Relaxed surfaces of SiAs3Hf2 (P-4m2)

Miller indices refer to the conventional cell with roughly a = 3.6 Å, c = 8.2 Å. A slab's termination, or an adsorbate's site, needn't be the most stable one. Unless it was free, the lattice is the bulk crystal's, which may come from another functional.

A (001) slab (6 As, 4 Hf and 2 Si atoms), relaxed in RPBE:
12
Lattice="3.6884 0 0 0 3.6884 0 0 0 29.6268" pbc="T T F"
As 0 1.844 7.538
Hf 1.844 0 8.498
Si 0 0 10.681
As 1.844 1.844 10.692
Hf 0 1.844 12.858
As 1.844 0 13.859
As 0 1.844 15.768
Hf 1.844 0 16.768
Si 0 0 18.946
As 1.844 1.844 18.935
Hf 0 1.844 21.128
As 1.844 0 22.089

A (001) slab with H added as an adsorbate (24 As, 1 H, 16 Hf and 8 Si atoms), relaxed in RPBE with the first 24 atoms held:
49
Lattice="7.3767 0 0 0 7.3767 0 0 0 29.6268" pbc="T T F"
As 0 1.844 6.288
As 3.688 1.844 6.288
As 0 5.533 6.288
As 3.688 5.533 6.288
Hf 1.844 0 7.248
Hf 5.533 0 7.248
Hf 1.844 3.688 7.248
Hf 5.533 3.688 7.248
Si 0 0 9.431
Si 3.688 0 9.431
As 1.844 1.844 9.442
As 5.533 1.844 9.442
Si 0 3.688 9.431
Si 3.688 3.688 9.431
As 1.844 5.533 9.442
As 5.533 5.533 9.442
Hf 0 1.844 11.608
Hf 3.688 1.844 11.608
Hf 0 5.533 11.608
Hf 3.688 5.533 11.608
As 1.844 0 12.609
As 5.533 0 12.609
As 1.844 3.688 12.609
As 5.533 3.688 12.609
As 0.001 1.845 14.499
As 3.688 1.845 14.499
As 0.001 5.532 14.499
As 3.688 5.532 14.499
Hf 1.844 0 15.508
Hf 5.533 0 15.51
Hf 1.844 3.688 15.513
Hf 5.533 3.688 15.504
Si 3.691 0 17.694
Si 7.374 0 17.694
As 1.844 1.836 17.689
As 5.533 1.847 17.675
Si 0.001 3.688 17.681
Si 3.687 3.688 17.681
As 1.844 5.541 17.689
As 5.533 5.53 17.675
Hf 3.724 1.879 19.867
Hf 7.341 1.879 19.867
Hf 3.724 5.498 19.867
Hf 7.341 5.498 19.867
As 5.533 0 20.83
As 1.844 3.688 20.843
As 1.844 0 20.859
As 5.533 3.688 20.919
H 1.844 0 22.383
